Relaxed structures: I4/mmm WSi2(001) on Pm-3m Ca3SnO(100)

9 cells of WSi2(001) on 4 of Ca3SnO(100), with [010] along [001]; the film is strained by +0.1% and +0.1% in the plane and +0.1% along its normal. The learned potential PET-MAD placed the film on the substrate, for up to three pairs of terminations. DFT then relaxed up to 6 Å on each side of the interface, with the rest of the substrate held and the rest of the film rigid, and the same atoms of each slab alone.

The interface (60 Ca, 20 O, 54 Si, 20 Sn and 27 W atoms), relaxed in r2SCAN+rVV10:
181
Lattice="0 9.6175 0 -9.6175 0 0 0 0 50.4" pbc="T T F"
O -2.347 2.407 7.105
Ca -2.869 4.805 7.119
O -2.347 7.216 7.105
Ca -2.869 9.614 7.119
Ca -0.239 2.405 7.154
Ca -0.239 7.213 7.154
Sn -0.009 0.001 9.233
Sn -0.009 4.81 9.233
Ca -6.953 2.404 9.337
Ca -6.953 7.213 9.337
Ca -2.686 2.403 9.39
Ca -2.686 7.212 9.39
Sn -4.825 0 9.568
Sn -4.825 4.809 9.568
O -7.233 2.403 11.744
Ca -0.005 2.406 11.67
O -7.233 7.212 11.744
Ca -0.005 7.215 11.67
Ca -7.229 0.001 11.756
Ca -2.39 0.001 11.796
O -2.388 2.403 11.821
Ca -7.229 4.81 11.756
Ca -2.39 4.809 11.796
O -2.388 7.212 11.821
Ca -4.811 2.406 11.884
Ca -4.811 7.214 11.884
Sn -4.809 0 14.182
Sn 0 0 14.182
Ca -7.213 2.404 14.182
Ca -2.404 2.404 14.182
Sn -4.809 4.809 14.182
Sn 0 4.809 14.182
Ca -7.213 7.213 14.182
Ca -2.404 7.213 14.182
Ca -7.213 0 16.586
Ca -2.404 0 16.586
O -7.213 2.404 16.586
Ca -4.809 2.404 16.586
O -2.404 2.404 16.586
Ca 0 2.404 16.586
Ca -7.213 4.809 16.586
Ca -2.404 4.809 16.586
O -7.213 7.213 16.586
Ca -4.809 7.213 16.586
O -2.404 7.213 16.586
Ca 0 7.213 16.586
Sn -4.809 0 18.99
Sn 0 0 18.99
Ca -7.213 2.404 18.99
Ca -2.404 2.404 18.99
Sn -4.809 4.809 18.99
Sn 0 4.809 18.99
Ca -7.213 7.213 18.99
Ca -2.404 7.213 18.99
Ca -7.213 0 21.395
Ca -2.404 0 21.395
O -7.213 2.404 21.395
Ca -4.809 2.404 21.395
O -2.404 2.404 21.395
Ca 0 2.404 21.395
Ca -7.213 4.809 21.395
Ca -2.404 4.809 21.395
O -7.213 7.213 21.395
Ca -4.809 7.213 21.395
O -2.404 7.213 21.395
Ca 0 7.213 21.395
Sn -4.809 0 23.799
Sn 0 0 23.799
Ca -7.213 2.404 23.799
Ca -2.404 2.404 23.799
Sn -4.809 4.809 23.799
Sn 0 4.809 23.799
Ca -7.213 7.213 23.799
Ca -2.404 7.213 23.799
Ca -0.012 2.422 26.117
Ca -0.002 7.193 26.119
O -7.186 2.394 26.179
O -2.408 2.41 26.182
Ca -7.177 4.832 26.213
Ca -2.431 4.821 26.221
O -7.213 7.212 26.177
O -2.402 7.213 26.19
Ca -7.177 9.577 26.166
Ca -2.428 9.609 26.185
Ca -4.773 2.399 26.262
Ca -4.804 7.231 26.343
Sn -0.02 0.015 28.222
Sn -0.018 4.803 28.322
Ca -7.272 2.27 28.518
Sn -4.76 0.017 28.599
Sn -4.809 4.853 28.558
Ca -2.229 2.347 28.728
Ca -7.498 7.236 28.813
Ca -2.154 7.262 28.77
Ca -5.066 7.081 30.925
Ca -8.607 0.119 31.043
Ca -5.104 2.883 30.965
Ca -8.755 3.914 31.087
O -7.25 2.064 31.282
O -7.103 8.022 31.319
Si -6.71 5.029 32.882
Si -0.626 8.024 32.91
Si -3.619 1.532 32.957
Si -7.179 1.947 33.004
Si -0.545 1.936 32.958
Si -3.97 5.001 33.039
Si -7.087 8.095 32.998
Si -3.676 8.516 32.975
Si -0.763 5.138 33.064
W -8.617 0.2 34.272
W -5.475 0.228 34.311
W -5.433 3.368 34.341
W -2.232 3.419 34.293
W -8.607 6.562 34.349
W -5.414 6.668 34.34
W -2.272 6.662 34.34
W -2.096 0.211 34.39
W -8.613 3.499 34.372
Si -7.063 1.831 35.607
Si -3.797 1.795 35.559
Si -0.574 1.883 35.572
Si -6.962 5.024 35.579
Si -3.829 5.008 35.584
Si -0.672 5.031 35.593
Si -7.042 8.221 35.604
Si -0.573 8.166 35.568
Si -3.819 8.287 35.577
Si -8.63 0.216 36.907
Si -5.417 0.223 36.902
Si -2.195 0.218 36.917
Si -8.618 3.436 36.916
Si -5.416 3.411 36.912
Si -2.217 3.414 36.897
Si -8.619 6.614 36.913
Si -5.414 6.636 36.914
Si -2.221 6.643 36.907
W -7.018 1.821 38.205
W -3.813 1.821 38.205
W -0.607 1.821 38.205
W -7.018 5.026 38.205
W -3.813 5.026 38.205
W -0.607 5.026 38.205
W -7.018 8.232 38.205
W -3.813 8.232 38.205
W -0.607 8.232 38.205
Si -8.62 0.217 39.493
Si -5.414 0.217 39.493
Si -2.208 0.217 39.493
Si -8.62 3.423 39.493
Si -5.414 3.423 39.493
Si -2.208 3.423 39.493
Si -8.62 6.628 39.493
Si -5.414 6.628 39.493
Si -2.208 6.628 39.493
Si -7.015 1.819 40.798
Si -3.809 1.819 40.798
Si -0.603 1.819 40.798
Si -7.015 5.025 40.798
Si -3.809 5.025 40.798
Si -0.603 5.025 40.798
Si -7.015 8.231 40.798
Si -3.809 8.231 40.798
Si -0.603 8.231 40.798
W -8.619 0.217 42.048
W -5.413 0.217 42.048
W -2.207 0.217 42.048
W -8.619 3.423 42.048
W -5.413 3.423 42.048
W -2.207 3.423 42.048
W -8.619 6.629 42.048
W -5.413 6.629 42.048
W -2.207 6.629 42.048
Si -7.013 1.819 43.323
Si -3.807 1.819 43.323
Si -0.601 1.819 43.323
Si -7.013 5.025 43.323
Si -3.807 5.025 43.323
Si -0.601 5.025 43.323
Si -7.013 8.231 43.323
Si -3.807 8.231 43.323
Si -0.601 8.231 43.323

The strained slab of I4/mmm WSi2(001) alone (54 Si and 27 W atoms), relaxed in r2SCAN+rVV10:
81
Lattice="0 9.6175 0 -9.6175 0 0 0 0 24" pbc="T T F"
Si -6.979 1.807 6.913
Si -3.773 1.807 6.913
Si -0.568 1.807 6.913
Si -6.979 5.013 6.913
Si -3.773 5.013 6.913
Si -0.567 5.013 6.913
Si -6.979 8.219 6.913
Si -3.773 8.219 6.913
Si -0.568 8.219 6.913
W -8.582 0.204 8.123
W -5.376 0.204 8.123
W -2.17 0.204 8.123
W -8.582 3.41 8.123
W -5.376 3.41 8.123
W -2.17 3.41 8.123
W -8.582 6.616 8.123
W -5.376 6.616 8.123
W -2.17 6.616 8.123
Si -6.979 1.807 9.409
Si -3.773 1.807 9.409
Si -0.568 1.807 9.409
Si -6.979 5.013 9.409
Si -3.773 5.013 9.409
Si -0.568 5.013 9.409
Si -6.979 8.219 9.409
Si -3.773 8.219 9.409
Si -0.568 8.219 9.409
Si -8.582 0.204 10.705
Si -5.376 0.204 10.704
Si -2.171 0.204 10.704
Si -8.582 3.409 10.705
Si -5.376 3.409 10.705
Si -2.171 3.409 10.705
Si -8.582 6.615 10.705
Si -5.376 6.615 10.705
Si -2.171 6.615 10.705
W -6.979 1.807 12
W -3.773 1.807 12
W -0.568 1.807 12
W -6.979 5.013 12
W -3.773 5.013 12
W -0.568 5.013 12
W -6.979 8.218 12
W -3.773 8.218 12
W -0.568 8.218 12
Si -8.581 0.203 13.288
Si -5.375 0.203 13.288
Si -2.169 0.203 13.288
Si -8.581 3.409 13.288
Si -5.375 3.409 13.288
Si -2.169 3.409 13.288
Si -8.581 6.614 13.288
Si -5.375 6.614 13.288
Si -2.169 6.614 13.288
Si -6.976 1.805 14.593
Si -3.77 1.805 14.593
Si -0.564 1.805 14.593
Si -6.976 5.011 14.593
Si -3.77 5.011 14.593
Si -0.564 5.011 14.593
Si -6.976 8.217 14.593
Si -3.77 8.217 14.593
Si -0.564 8.217 14.593
W -8.579 0.203 15.844
W -5.374 0.203 15.844
W -2.168 0.203 15.844
W -8.579 3.409 15.844
W -5.374 3.409 15.844
W -2.168 3.409 15.844
W -8.579 6.615 15.844
W -5.374 6.615 15.844
W -2.168 6.615 15.844
Si -6.974 1.805 17.119
Si -3.768 1.805 17.119
Si -0.562 1.805 17.119
Si -6.974 5.011 17.119
Si -3.768 5.011 17.119
Si -0.562 5.011 17.119
Si -6.974 8.217 17.119
Si -3.768 8.217 17.119
Si -0.562 8.217 17.119
